Relaxed structures: amorphous SiO2/HfO2 with an oxide layer of 50% B and 50% Be

Each slab has the added oxide between SiO2 below and HfO2 above. Learned potentials melted, quenched and relaxed it. DFT then relaxed only its middle, for up to 12 steps.

A slab (B4Be4Hf24O106Si24), relaxed in r2SCAN:
162
Lattice="10.5 0 0 0 10.5 0 0 0 28" pbc="T T F"
O 4.413 2.258 5.177
O 3.94 5.146 5.228
O 2.058 3.404 5.366
O 4.41 7.723 5.482
O 2.868 0.084 5.638
O 1.858 6.798 5.637
O 5.436 10.142 5.569
Si 3.628 3.621 5.711
O 9.622 7.086 5.686
O 7.02 7.79 5.843
Si 4.308 0.776 5.926
O 0.536 1.276 5.875
Si 3.434 6.524 5.963
Si 5.616 8.594 6.133
O 0.703 9.109 6.056
O 10.113 3.799 6.207
Si 0.883 2.815 6.295
O 7.891 5.193 6.316
Si 0.564 7.515 6.313
Si 8.194 6.815 6.437
Si 1.424 10.497 6.375
O 8.135 2.381 7.028
Si 8.693 3.921 6.98
O 3.928 3.719 7.3
O 4.317 1.161 7.518
O 3.536 6.479 7.573
O 5.439 8.671 7.749
O 1.507 2.741 7.812
O 0.491 7.145 7.91
O 1.609 0.13 7.997
O 6.822 0.281 8.046
O 8.406 7.182 8.017
Si 7.302 1.797 8.312
Si 4.563 2.6 8.255
O 6.127 2.892 8.353
O 8.848 4.271 8.541
Si 1.221 1.483 8.799
Si 6.03 9.64 8.9
Si 9.74 7.282 8.956
Si 3.287 6.316 9.177
O 10.302 0.884 9.419
O 2.579 4.905 9.62
O 9.767 8.749 9.607
O 4.086 2.746 9.76
O 7.091 5.728 9.756
O 2.371 7.507 9.802
O 6.665 8.432 9.833
O 7.796 1.834 9.865
Si 8.519 5.036 9.919
O 4.714 6.495 9.882
O 5.188 0.007 9.988
O 9.69 6.157 10.103
O 1.701 2.276 10.165
Si 6.191 6.932 10.345
Si 10.384 10.036 10.336
Si 2.785 3.481 10.386
O 1.452 9.786 10.689
O 8.524 4.008 11.146
Si 2.368 8.501 11.072
Si 7.71 2.611 11.294
O 3.865 8.909 11.495
Si 4.921 10.128 11.565
O 9.565 10.173 11.729
O 6.355 6.913 11.934
O 6.253 2.869 11.953
O 3.096 3.688 11.957
O 4.186 0.871 12.316
O 8.568 1.746 12.352
O 1.775 7.839 12.412
O 6.219 9.693 12.395
B 9.313 0.662 12.621
Hf 4.526 2.65 12.905
Hf 7.045 8.121 13.332
O 8.768 7.062 13.597
O 9.839 0.607 13.901
O 0.411 6.036 14.237
B 9.961 7.052 14.18
Hf 2.013 7.501 14.287
O 3.013 5.869 14.353
O 0.261 3.026 14.486
O 3.095 2.872 14.565
O 7.802 9.482 14.644
Hf 1.721 4.358 14.715
O 5.692 7.49 14.722
O 0.041 8.224 14.781
Si 9.683 1.943 14.86
O 5.394 2.289 14.882
O 8.234 2.634 14.987
O 6.331 5.209 15.357
Be 3.967 2.06 15.514
B 5.659 6.363 15.543
O 3.184 8.672 15.547
Be 4.757 8.317 15.828
Hf 6.693 3.352 15.883
Hf 9.165 9.38 15.89
O 9.844 1.128 16.308
O 1.537 4.679 16.616
O 4.894 6.68 16.639
O 8.623 7.654 16.735
O 5.328 9.476 16.72
O 3.701 1.221 16.774
Hf 2.929 9.793 17.31
O 0.907 9.463 17.444
O 7.919 10.331 17.422
O 7.886 3.268 17.732
O 5.487 3.36 17.694
Si 6.452 9.701 17.886
Hf 9.13 1.704 18.103
Be 6.706 4.104 18.386
O 0.3 2.695 18.517
Hf 1.314 4.59 18.511
O 3.572 8.431 18.496
B 0.053 9.45 18.533
Hf 4.348 1.947 18.606
Hf 4.663 6.847 18.643
Hf 8.526 7.028 18.58
O 6.614 8.235 18.638
O 5.926 0.414 18.879
O 2.764 0.55 19.037
O 2.722 3.059 18.96
O 6.591 5.532 18.966
O 9.99 5.538 18.98
O 3.051 5.666 19.034
O 9.913 8.366 18.985
O 10.152 0.19 19.06
Be 1.62 1.92 19.198
O 1.238 1.639 20.718
O 4.739 1.637 20.716
O 8.239 1.637 20.716
O 1.238 6.889 20.726
O 4.737 6.888 20.721
O 8.243 6.886 20.724
O 1.24 4.363 20.918
O 4.739 4.363 20.917
O 8.242 4.361 20.916
O 1.24 9.612 20.915
O 4.741 9.611 20.913
O 8.244 9.61 20.916
Hf 2.991 0.226 21.201
Hf 6.493 0.224 21.2
Hf 9.992 0.226 21.203
Hf 2.99 5.478 21.209
Hf 6.491 5.475 21.207
Hf 9.991 5.477 21.21
Hf 1.239 2.89 22.304
Hf 4.74 2.887 22.302
Hf 8.241 2.887 22.302
Hf 1.24 8.142 22.308
Hf 4.741 8.14 22.305
Hf 8.242 8.139 22.307
O 2.992 1.595 22.672
O 6.49 1.595 22.67
O 9.988 1.594 22.675
O 2.989 4.036 22.732
O 6.49 4.036 22.73
O 9.99 4.035 22.732
O 2.996 6.846 22.681
O 6.488 6.847 22.675
O 9.988 6.844 22.684
O 2.99 9.288 22.728
O 6.492 9.288 22.727
O 9.993 9.286 22.731

A slab (B4Be4Hf24O106Si24), relaxed in r2SCAN:
162
Lattice="10.5 0 0 0 10.5 0 0 0 28" pbc="T T F"
O 0.461 9.756 5.117
O 0.655 1.933 5.223
O 9.621 7.134 5.312
O 3.019 0.403 5.55
O 9.746 4.379 5.617
Si 1.363 0.512 5.726
Si 9.87 8.713 5.811
O 8.379 9.39 5.801
Si 10.28 2.947 6.207
O 5.738 10.232 6.23
Si 9.252 5.818 6.26
Si 4.124 10.233 6.607
O 8.962 2.128 6.745
O 7.651 5.815 6.666
O 4.944 6.432 6.744
O 3.642 8.702 6.668
Si 7.14 9.61 6.858
O 2.16 6.698 7.207
O 1.25 0.537 7.343
O 0.056 8.493 7.264
Si 3.674 7.267 7.379
O 0.745 3.134 7.523
Si 6.43 6.566 7.458
O 6.796 8.162 7.521
O 10.139 5.967 7.617
Si 0.728 7.141 7.859
O 7.773 0.113 7.971
O 4.055 0.388 8.101
Si 8.644 1.46 8.197
Si 0.999 1.764 8.38
O 10.072 1.251 8.996
O 6.143 5.999 8.98
O 3.961 7.389 8.974
O 2.356 2.036 9.201
O 7.938 2.51 9.208
O 0.999 7.305 9.439
Si 3.47 0.875 9.491
Si 4.856 6.463 9.971
O 4.779 1.409 10.259
O 2.639 10.258 10.348
O 4.11 5.108 10.447
Si 8.581 2.911 10.638
O 10.037 3.616 10.636
Si 0.538 7.71 10.929
O 0.258 9.342 10.912
O 9.628 6.954 11.233
O 0.915 1.5 11.269
Si 1.34 10.452 11.327
O 4.966 7.331 11.375
O 7.357 3.511 11.521
O 1.969 4.034 11.508
Si 0.696 3.083 11.694
Si 4.944 1.662 11.846
O 8.7 1.678 11.805
Si 3.511 4.407 11.776
O 1.542 7.357 12.136
O 4.343 3.099 12.163
B 7.453 2.366 12.415
O 4.014 0.561 12.521
O 6.388 1.488 12.484
O 7.516 7.483 12.635
Si 9.004 6.833 12.714
Si 4.869 7.939 12.887
O 1.616 10.211 12.934
Be 9.735 1.714 13.046
B 7.224 8.764 12.967
O 5.933 9.167 12.956
O 3.702 5.288 13.118
O 8.809 5.291 13.141
O 0.156 2.913 13.183
O 8.228 9.606 13.301
O 3.472 8.648 13.461
Si 3.124 10.252 13.527
O 7.898 2.824 13.777
O 9.892 7.548 13.844
O 6.309 4.775 13.881
Si 7.848 4.453 14.088
Si 4.876 5.418 14.249
O 5.169 7.003 14.161
Hf 1.298 7.676 14.174
O 9.463 0.812 14.277
B 8.392 10.433 14.331
O 3.259 0.458 14.944
O 1.467 6.121 15.31
O 7.582 0.165 15.415
O 1.225 9.192 15.546
O 8.469 4.338 15.609
Hf 8.482 2.115 15.716
O 4.45 4.843 15.662
B 3.736 0.473 16.218
Be 6.584 9.922 16.508
O 4.889 10.448 16.627
O 6.905 2.449 16.736
O 10.06 1.694 16.92
O 6.743 8.431 16.875
Hf 0.886 10.398 17.019
O 2.835 1.04 17.141
Hf 1.348 5.665 17.246
O 9.991 6.736 17.233
O 3.178 6.707 17.31
O 6.58 5.799 17.495
Hf 4.62 5.173 17.6
Hf 8.538 5.242 17.59
O 9.652 9.738 17.673
O 10.446 4.256 17.823
O 2.669 4.12 17.881
O 6.812 0.168 17.985
Be 5.235 10.337 18.249
O 1.523 9.111 18.452
Be 8.278 10.205 18.508
O 5.012 3.453 18.58
Hf 6.582 7.681 18.635
Hf 6.653 2.168 18.665
Hf 3.182 2.373 18.736
Hf 10.011 2.56 18.806
O 8.194 3.618 18.766
Hf 9.975 8.008 18.808
O 4.834 8.949 18.825
Hf 3.127 7.907 18.878
O 4.784 1.073 19.211
O 1.298 1.554 19.181
O 8.434 6.438 19.24
O 1.319 6.596 19.205
O 8.532 1.15 19.291
O 4.779 6.435 19.284
O 8.173 8.869 19.298
O 3.091 2.398 20.913
O 6.592 2.399 20.914
O 10.094 2.397 20.916
O 3.094 7.648 20.912
O 6.596 7.649 20.911
O 10.096 7.649 20.91
O 3.094 5.121 21.109
O 6.591 5.121 21.108
O 10.09 5.121 21.11
O 3.093 10.371 21.106
O 6.595 10.373 21.108
O 10.093 10.37 21.11
Hf 1.343 0.985 21.398
Hf 4.844 0.986 21.396
Hf 8.345 0.986 21.399
Hf 1.342 6.235 21.394
Hf 4.843 6.237 21.395
Hf 8.341 6.235 21.396
Hf 3.092 3.648 22.498
Hf 6.59 3.649 22.498
Hf 10.092 3.649 22.5
Hf 3.093 8.899 22.496
Hf 6.594 8.9 22.496
Hf 10.093 8.896 22.497
O 1.343 2.353 22.871
O 4.842 2.353 22.868
O 8.344 2.354 22.871
O 1.342 4.794 22.921
O 4.842 4.795 22.923
O 8.339 4.795 22.924
O 1.342 7.603 22.865
O 4.845 7.605 22.866
O 8.343 7.604 22.867
O 1.344 10.044 22.924
O 4.842 10.045 22.92
O 8.342 10.046 22.925

A slab (B4Be4Hf24O106Si24), relaxed in r2SCAN:
162
Lattice="10.5 0 0 0 10.5 0 0 0 28" pbc="T T F"
O 3.448 8.718 5.177
O 0.634 7.739 5.331
O 6.03 9.548 5.306
O 8.596 8.468 5.665
O 4.009 0.845 5.773
O 7.993 0.663 5.938
Si 2.166 7.961 5.902
Si 4.506 9.771 5.888
O 9.42 3.087 6.056
O 9.349 5.873 6.148
O 2.666 6.396 6.129
Si 7.485 9.611 6.079
O 3.148 3.468 6.24
Si 9.773 7.464 6.221
O 10.472 0.589 6.322
Si 9.185 1.55 6.616
Si 3.411 1.947 6.835
Si 2.521 4.906 6.837
Si 9.834 4.478 6.862
O 0.948 4.583 7.011
O 1.863 9.152 7.017
Si 1.078 0.036 7.378
O 2.069 1.305 7.494
O 4.611 9.432 7.486
O 7.209 9.273 7.642
O 10.144 7.732 7.798
O 4.399 2.02 8.133
O 8.902 1.745 8.216
O 3.348 5.159 8.194
O 9.188 4.302 8.35
Si 5.838 8.989 8.44
O 0.243 10.16 8.718
O 5.655 7.423 8.829
Si 0.026 8.594 9.122
Si 9.238 2.949 9.234
Si 4.942 1.231 9.448
O 6.503 4.947 9.472
O 5.764 10.307 9.454
O 1.426 8.18 9.813
Si 3.062 4.97 9.877
Si 5.725 6.295 9.973
O 0.099 2.656 10.051
O 5.724 2.44 10.24
O 9.34 8.3 10.196
O 3.585 0.893 10.267
O 8.148 3.061 10.383
Si 6.695 3.701 10.519
O 1.839 5.812 10.544
O 4.313 5.761 10.478
O 3.028 3.47 10.553
Si 1.737 7.335 11.172
Si 3.086 2.015 11.326
O 6.369 6.948 11.295
O 9.484 0.696 11.521
Si 0.059 1.974 11.533
O 1.613 1.507 11.794
Si 9.38 7.803 11.752
O 6.693 4.415 11.997
O 8.674 6.375 12.037
O 6.716 0.381 12.118
O 0.423 7.507 12.149
O 2.913 7.99 12.056
Si 8.294 0.097 12.449
Si 7.132 5.958 12.352
O 4.272 1.817 12.492
O 8.675 9.027 12.592
O 10.024 2.863 12.738
Si 5.353 0.706 13.005
Be 3.023 9.204 12.994
O 4.505 9.825 13.264
O 2.289 5.603 13.656
O 2.207 3.264 13.834
O 8.428 1 13.912
O 6.803 6.297 13.873
Be 9.742 2.089 13.961
B 2.876 4.464 14.108
Be 5.146 8.687 14.204
O 1.989 9.209 14.156
O 6.03 1.201 14.437
O 6.612 8.61 14.4
B 7.288 7.458 14.502
Hf 2.252 7.247 14.723
B 7.338 1.369 14.814
O 3.986 4.443 14.89
O 4.16 7.831 14.997
O 0.253 1.832 15.071
Si 1.835 2.311 15.07
O 8.458 7.354 15.182
O 2.775 0.998 15.259
Be 1.966 10.081 15.483
O 7.758 1.895 15.973
O 0.886 7.499 16.163
O 2.192 3.15 16.426
O 0.592 10.154 16.5
O 2.899 6.264 16.572
Hf 9.487 7.88 16.735
O 3.001 9.551 16.701
O 5.114 2.669 16.848
O 5.514 9.706 16.85
O 8.532 9.743 16.844
Hf 4.087 4.526 16.872
O 5.472 6.138 16.877
Hf 4.208 0.825 16.971
Hf 9.541 1.031 16.954
O 9.92 5.735 17.128
Hf 4.267 7.901 17.125
O 10.006 3.112 17.243
B 9.576 4.464 17.747
O 8.11 4.397 18.086
Hf 1.399 6.31 18.086
O 7.962 7.712 18.149
Hf 6.7 2.646 18.213
Hf 6.989 9.685 18.236
O 2.708 1.103 18.254
Hf 1.383 2.862 18.289
Hf 6.827 6.084 18.339
Hf 1.589 9.698 18.25
O 7.997 1.089 18.419
O 2.641 4.539 18.399
O 2.73 7.898 18.513
O 0.179 8.085 18.645
O 5.482 0.947 18.704
O 0.211 0.965 18.687
O 5.534 4.392 18.727
O 5.54 7.956 18.756
O 0.123 4.532 18.855
O 1.37 2.736 20.385
O 6.62 2.726 20.386
O 1.372 6.224 20.38
O 6.621 6.228 20.383
O 1.372 9.727 20.384
O 6.622 9.722 20.385
O 4.094 2.725 20.579
O 9.342 2.73 20.576
O 4.096 6.225 20.576
O 9.345 6.228 20.573
O 4.096 9.724 20.576
O 9.347 9.73 20.578
Hf 5.211 0.975 20.869
Hf 10.46 0.981 20.869
Hf 5.211 4.477 20.868
Hf 10.463 4.479 20.866
Hf 5.214 7.975 20.869
Hf 10.463 7.976 20.864
Hf 2.626 2.727 21.967
Hf 7.876 2.727 21.969
Hf 2.627 6.224 21.965
Hf 7.879 6.226 21.966
Hf 2.627 9.724 21.966
Hf 7.878 9.725 21.968
O 1.333 0.982 22.338
O 6.583 0.976 22.339
O 1.335 4.482 22.342
O 6.586 4.479 22.339
O 1.335 7.976 22.336
O 6.586 7.977 22.343
O 3.773 0.973 22.392
O 9.024 0.978 22.394
O 3.776 4.475 22.392
O 9.027 4.477 22.392
O 3.776 7.974 22.393
O 9.027 7.976 22.389

A slab (B4Be4Hf24O106Si24), relaxed in r2SCAN:
162
Lattice="10.5 0 0 0 10.5 0 0 0 28" pbc="T T F"
O 0.962 0.732 5.22
O 6.463 9.793 5.166
O 8.982 10.395 5.227
O 3.79 0.089 5.448
O 8.366 7.775 5.404
O 9.45 2.54 5.468
O 7.145 3.904 5.547
Si 7.912 9.303 5.745
Si 9.97 1.032 5.827
O 9.337 5.275 5.777
O 4.889 5.607 5.85
O 4.597 8.189 5.894
Si 5.062 9.721 6.004
Si 2.286 0.317 6.084
O 4.737 3.018 6.09
Si 8.681 3.822 6.115
Si 5.747 4.28 6.282
Si 9.066 6.73 6.459
Si 4.341 6.861 6.755
O 0.046 7.358 6.789
O 1.889 9.407 6.795
O 2.49 1.681 6.957
O 2.732 6.909 7.101
Si 3.699 2.698 7.28
O 9.979 0.842 7.443
Si 1.471 7.931 7.353
O 7.829 9.237 7.379
O 5.452 10.163 7.543
O 8.748 3.639 7.735
O 8.011 6.479 7.719
O 3.157 4.156 7.82
O 6.177 4.528 7.833
O 5.326 6.929 8.065
Si 6.609 5.971 8.439
Si 6.807 9.943 8.434
O 4.516 2.015 8.499
O 0.675 4.201 8.459
O 1.335 8.093 8.926
O 7.807 0.638 8.97
Si 9.449 0.697 8.983
Si 9.755 3.644 9.004
Si 2.11 4.104 9.074
O 9.811 2.147 9.65
O 2.396 2.67 9.816
O 6.459 9.15 9.78
O 10.141 9.916 9.812
Si 4.026 2.554 9.996
O 6.834 6.038 10.017
O 9.382 4.712 10.174
O 2.097 5.268 10.178
Si 0.528 8.562 10.216
O 4.342 4.087 10.572
O 10.136 7.272 10.694
O 4.54 1.475 11.024
O 4.244 9.2 11.161
Si 3.293 5.175 11.306
Si 9.79 5.807 11.291
O 3.763 6.729 11.291
Si 5.851 9.184 11.278
O 1.681 8.698 11.358
Si 6.859 6.34 11.588
Si 3.175 8.169 11.788
O 6.405 7.826 11.978
O 8.391 6.123 12.152
O 6.244 10.472 12.193
O 6.086 5.172 12.36
Si 5.194 1.205 12.478
O 10.485 5.137 12.613
O 2.734 4.755 12.724
O 5.966 2.578 12.88
Be 1.365 4.452 13.345
Si 6.463 4.001 13.401
O 3.233 8.165 13.396
O 4.038 0.82 13.513
Be 9.04 5.331 13.573
O 8.073 3.912 13.752
O 1.531 2.68 13.877
Be 8.538 2.506 14.475
O 5.687 4.588 14.727
O 7.637 1.302 14.769
O 9.029 6.268 14.844
Hf 2.805 1.464 14.937
B 0.791 3.133 15.024
O 0.854 4.591 14.954
Hf 2.495 8.514 15.134
O 9.923 2.555 15.162
O 8.3 8.627 15.151
O 1.804 10.295 15.154
O 1.015 7.359 15.287
O 4.56 2.614 15.367
B 4.772 3.952 15.478
B 8.778 7.43 15.518
O 5.502 9.411 15.766
Hf 7.374 10.252 15.865
O 1.49 2.631 16.254
Hf 0.319 5.901 16.419
B 5.135 8.263 16.358
O 5.927 7.172 16.533
O 4.284 4.456 16.662
O 3.756 8.061 16.754
O 9.226 7.266 16.892
O 3.583 0.948 16.967
O 9.048 0.546 17.073
Hf 10.25 2.204 17.196
O 9.7 4.208 17.308
O 6.517 1.095 17.539
Hf 5.019 2.361 17.451
Hf 5.488 5.694 17.755
O 1.617 6.389 17.83
O 6.509 3.856 17.93
O 7.321 9.195 18.065
O 0.91 1.049 18.437
O 1.608 9.221 18.501
Be 0.374 10.079 18.594
Hf 2.841 7.652 18.726
Hf 8.437 7.668 18.726
Hf 2.891 0.469 18.766
Hf 7.971 0.475 18.779
Hf 8.334 4.377 18.785
O 7.142 6.143 18.779
O 9.015 2.376 19.078
O 4.156 2.165 19.201
O 4.258 6.174 19.168
O 9.545 5.959 19.306
O 4.062 9.392 19.26
O 9.562 9.509 19.252
O 2.937 0.663 20.901
O 8.19 0.668 20.886
O 2.937 4.152 20.907
O 8.19 4.164 20.887
O 2.94 7.65 20.9
O 8.192 7.662 20.884
O 0.214 0.664 21.096
O 5.46 0.664 21.084
O 0.215 4.163 21.099
O 5.462 4.162 21.09
O 0.218 7.665 21.091
O 5.463 7.661 21.08
Hf 4.342 2.412 21.386
Hf 9.599 2.415 21.378
Hf 4.345 5.91 21.385
Hf 9.601 5.915 21.374
Hf 4.347 9.411 21.378
Hf 9.602 9.414 21.375
Hf 1.682 0.66 22.487
Hf 6.931 0.665 22.469
Hf 1.68 4.159 22.491
Hf 6.934 4.165 22.471
Hf 1.682 7.66 22.485
Hf 6.933 7.664 22.466
O 8.221 2.418 22.843
O 8.222 5.918 22.838
O 2.974 9.406 22.848
O 8.221 9.415 22.836
O 0.53 2.412 22.915
O 2.973 2.405 22.864
O 5.782 2.414 22.906
O 0.53 5.915 22.912
O 2.972 5.909 22.859
O 5.782 5.918 22.906
O 0.531 9.412 22.913
O 5.782 9.414 22.899

A slab (B4Be4Hf24O106Si24), relaxed in r2SCAN:
162
Lattice="10.5 0 0 0 10.5 0 0 0 28" pbc="T T F"
O 3.967 4.629 5.131
O 3.258 1.998 5.366
O 1.226 3.705 5.422
O 4.621 7.228 5.464
Si 2.859 3.557 5.726
O 6.643 5.344 5.794
Si 5.016 5.669 5.878
O 6.356 9.007 6.128
O 9.648 1.973 6.194
O 9.304 4.615 6.174
O 8.404 7.239 6.232
O 3.869 9.921 6.183
Si 10.417 3.417 6.404
Si 4.815 8.59 6.398
O 8.76 9.915 6.355
Si 3.644 0.997 6.613
Si 8.084 5.656 6.559
Si 7.81 8.662 6.76
Si 8.967 0.831 7.143
O 5.014 1.647 7.201
O 2.965 3.715 7.337
O 4.716 5.544 7.456
O 7.546 1.38 7.701
O 2.458 1.23 7.755
O 0.539 3.223 7.923
O 4.599 8.04 7.927
O 2.336 6.853 8.111
O 8.011 5.58 8.187
Si 6.07 1.26 8.348
Si 2.073 2.758 8.289
O 9.85 0.458 8.437
Si 3.93 6.607 8.353
O 7.625 8.585 8.393
O 5.637 10.237 8.717
O 10.43 6.488 8.911
O 0.984 8.976 9.003
Si 1.229 7.402 9.145
Si 8.965 6.027 9.471
Si 6.531 9.101 9.524
O 5.846 2.148 9.649
Si 0.224 10.263 9.572
O 2.437 3.112 9.8
O 4.007 6.021 9.854
O 1.026 0.948 10.337
O 9.024 4.646 10.306
O 5.703 7.953 10.356
O 1.801 7.213 10.643
O 8.558 7.202 10.561
O 9.927 9.551 10.744
O 7.464 9.62 10.761
Si 3.037 6.316 11.128
Si 5.715 2.394 11.255
Si 2.877 3.473 11.305
Si 8.71 8.686 11.272
O 4.472 3.456 11.444
O 7.177 3.073 11.548
Si 8.662 3.668 11.526
O 9.861 2.612 11.651
O 2.419 4.961 11.717
Si 0.628 1.596 11.795
Si 5.55 7.43 11.896
O 5.357 1.202 12.206
O 6.405 6.072 12.228
O 3.98 7.101 12.18
O 1.959 2.496 12.287
O 3.52 9.942 12.54
B 2.496 9.245 12.692
O 0.351 0.5 12.872
O 8.563 4.631 12.877
O 1.428 8.612 12.882
O 9.124 8.608 12.851
O 6.099 8.509 12.951
Be 4.361 0.626 13.245
Be 0.135 9.542 13.25
Si 7.133 5.336 13.46
Be 2.204 2.596 14.255
O 6.141 4.346 14.253
Be 9.392 5.107 14.301
O 3.35 1.455 14.356
O 5.354 0.003 14.506
O 8.003 6.185 14.524
Si 5.86 8.967 14.485
O 10.484 6.245 14.581
O 2.112 4.096 14.678
Hf 9.231 7.882 14.834
O 0.077 9.425 14.887
O 0.81 1.979 15.032
O 9.503 3.691 15.073
O 4.718 7.939 15.067
O 7.325 8.877 15.238
B 10.208 2.608 15.538
B 5.785 4.152 15.598
B 3.519 8.049 15.729
Hf 1.487 0.107 15.837
Hf 1.414 5.397 15.815
O 2.92 9.257 15.831
Hf 4.757 1.369 15.945
O 4.712 3.379 15.872
O 2.882 6.913 16.295
O 6.574 4.714 16.585
O 6.828 2.162 16.731
O 9.712 2.168 16.762
O 9.209 7.856 16.833
O 2.992 1.481 16.951
O 10.108 5.132 17.075
O 6.24 7.272 17.138
Hf 8.301 3.744 17.172
O 5.765 10.312 17.3
Hf 7.368 8.806 17.379
O 0.642 10.374 17.532
O 2.141 4.675 17.583
Hf 2.992 2.974 18.304
Hf 9.674 6.555 18.421
O 8.253 10.437 18.379
Hf 9.98 1.086 18.511
Hf 6.575 1.22 18.47
Hf 6.14 5.937 18.514
Hf 2.996 6.402 18.497
O 4.398 4.883 18.591
O 8.073 5.133 18.605
O 4.787 2.231 18.925
O 8.269 2.479 18.905
O 1.097 7.184 18.862
O 1.147 2.364 18.973
O 4.583 7.453 19.009
O 8.03 7.687 19.029
O 2.894 1.08 20.616
O 6.391 1.082 20.615
O 9.89 1.079 20.612
O 2.894 6.33 20.615
O 6.387 6.33 20.617
O 9.892 6.329 20.612
O 2.895 3.607 20.808
O 6.389 3.608 20.809
O 9.894 3.605 20.807
O 2.895 8.856 20.808
O 6.39 8.858 20.806
O 9.892 8.857 20.807
Hf 1.144 2.491 21.095
Hf 4.642 2.49 21.099
Hf 8.141 2.491 21.096
Hf 1.142 7.742 21.094
Hf 4.643 7.74 21.097
Hf 8.141 7.742 21.096
Hf 2.894 5.076 22.198
Hf 6.391 5.076 22.2
Hf 9.893 5.076 22.195
Hf 2.895 10.326 22.199
Hf 6.393 10.327 22.199
Hf 9.893 10.329 22.196
O 1.139 1.122 22.569
O 4.646 1.12 22.575
O 8.144 1.121 22.571
O 1.145 3.928 22.622
O 4.64 3.926 22.63
O 8.142 3.927 22.622
O 1.139 6.37 22.565
O 4.642 6.369 22.573
O 8.144 6.368 22.566
O 1.145 9.181 22.62
O 4.643 9.178 22.626
O 8.141 9.179 22.622

A slab (B4Be4Hf24O106Si24), relaxed in r2SCAN:
162
Lattice="10.5 0 0 0 10.5 0 0 0 28" pbc="T T F"
O 2.502 4.258 5.003
O 5.231 5.897 5.225
O 10.445 3.09 5.421
Si 3.899 4.96 5.652
O 7.493 2.953 5.847
O 7.966 6.501 5.881
Si 1.437 3.488 6.016
O 4.702 3.563 5.98
Si 9.06 3.06 6.362
Si 6.396 6.218 6.369
O 0.376 6.528 6.394
O 3.147 6.063 6.625
O 2.119 2.193 6.68
Si 6.14 3.351 6.729
Si 9.309 6.097 6.764
O 9.16 4.525 7.006
O 5.918 7.503 7.224
O 6.425 4.864 7.306
Si 1.668 5.991 7.315
O 9.197 1.808 7.395
O 1.319 4.409 7.376
O 5.834 2.175 7.799
O 3.481 0.656 8.045
O 5.696 10.062 7.963
Si 2.323 1.757 8.232
O 9.209 6.753 8.213
Si 6.169 8.598 8.384
Si 5.029 0.92 8.463
O 7.749 8.847 8.575
O 0.892 1.212 8.754
O 1.892 6.64 8.795
Si 9.854 1.72 8.877
O 2.959 2.851 9.238
Si 8.699 7.77 9.326
O 9.283 0.536 9.849
O 9.49 3.061 9.767
O 5.461 8.136 9.76
O 9.979 8.555 9.938
O 5.219 1.046 10.061
Si 1.701 6.272 10.35
O 7.715 6.982 10.367
O 6.984 3.69 10.614
O 0.121 6.026 10.571
O 2.519 4.904 10.701
Si 2.826 3.376 10.752
O 5.367 5.747 10.788
Si 10.038 9.935 10.791
Si 6.162 7.199 10.894
Si 8.54 3.391 11.053
O 1.075 10.418 11.102
O 4.45 3.182 11.384
Si 5.808 4.388 11.495
O 2.291 7.259 11.499
Si 4.863 1.447 11.554
O 1.812 2.461 11.593
O 3.535 0.694 12.041
O 9.059 4.619 11.972
Si 1.893 0.884 12.116
O 8.382 2.107 12.05
Si 10.007 5.929 12.086
O 9.291 9.652 12.199
O 6.088 7.791 12.346
O 6.133 1.406 12.503
O 9.294 7.274 12.564
B 7.333 1.939 12.899
O 6.199 4.552 13.013
O 0.835 5.72 13.003
Si 2.092 6.771 13.073
B 9.123 8.561 13.062
O 1.273 0.666 13.565
Be 6.014 7.755 13.838
O 3.349 6.089 13.868
O 1.881 8.087 14
O 7.396 2.476 14.164
O 8.789 8.793 14.331
O 4.971 8.622 14.646
O 6.993 6.923 14.747
O 3.477 3.392 14.843
Hf 7.125 4.913 14.794
O 0.164 2.941 14.861
O 9.121 5.088 14.932
O 4.5 0.768 15.031
Be 3.485 4.854 15.003
Hf 0.353 1.034 15.249
Be 3.567 1.972 15.227
B 7.983 2.237 15.379
Be 8.047 7.945 15.353
Si 10.473 4.434 15.527
Hf 3.165 7.693 15.458
O 8.745 1.135 15.603
O 1.202 5.509 15.63
Si 5.116 9.962 15.679
O 2.176 1.361 16.096
O 5.689 4.814 16.071
O 7.745 3.226 16.273
O 6.571 10.162 16.32
O 3.556 5.864 16.358
O 4.045 9.215 16.754
O 10.34 10.153 16.822
O 8.186 8.221 16.892
O 1.818 7.914 16.984
O 10.443 4.088 17.137
Hf 8.261 0.093 17.422
B 2.467 1.478 17.433
Hf 1.538 5.868 17.644
O 3.787 1.69 17.74
Hf 5.135 5.562 17.799
O 7.405 5.489 17.935
O 6.679 1.547 18.297
O 9.119 1.819 18.256
O 10.326 6.93 18.319
Hf 0.461 8.853 18.273
O 1.511 1.459 18.367
Hf 7.647 3.403 18.357
O 5.837 7.398 18.439
O 3.384 6.545 18.629
Hf 7.922 7.293 18.558
Hf 3.963 8.474 18.689
Hf 0.275 2.979 18.761
O 5.589 3.919 19.033
O 1.815 4.378 19.041
O 9.019 9.389 19.047
Hf 4.975 1.571 19.203
O 2.194 9.395 19.197
O 5.295 10.01 19.237
O 9.18 4.208 19.332
O 0.404 2.971 20.829
O 3.901 2.971 20.83
O 7.403 2.974 20.829
O 0.405 8.222 20.831
O 3.902 8.222 20.833
O 7.406 8.223 20.832
O 0.408 0.248 21.026
O 3.907 0.247 21.026
O 7.408 0.249 21.023
O 0.409 5.499 21.026
O 3.908 5.498 21.026
O 7.409 5.5 21.023
Hf 2.158 4.383 21.316
Hf 5.658 4.385 21.313
Hf 9.158 4.386 21.313
Hf 2.157 9.634 21.317
Hf 5.657 9.636 21.315
Hf 9.157 9.635 21.316
Hf 0.408 1.72 22.414
Hf 3.908 1.721 22.414
Hf 7.409 1.721 22.412
Hf 0.41 6.97 22.416
Hf 3.91 6.968 22.416
Hf 7.409 6.97 22.415
O 2.159 0.572 22.84
O 5.66 0.573 22.839
O 9.158 0.573 22.839
O 2.154 3.013 22.789
O 5.655 3.015 22.785
O 9.155 3.015 22.785
O 2.161 5.822 22.841
O 5.66 5.823 22.84
O 9.159 5.823 22.839
O 2.155 8.263 22.791
O 5.655 8.264 22.787
O 9.158 8.264 22.789
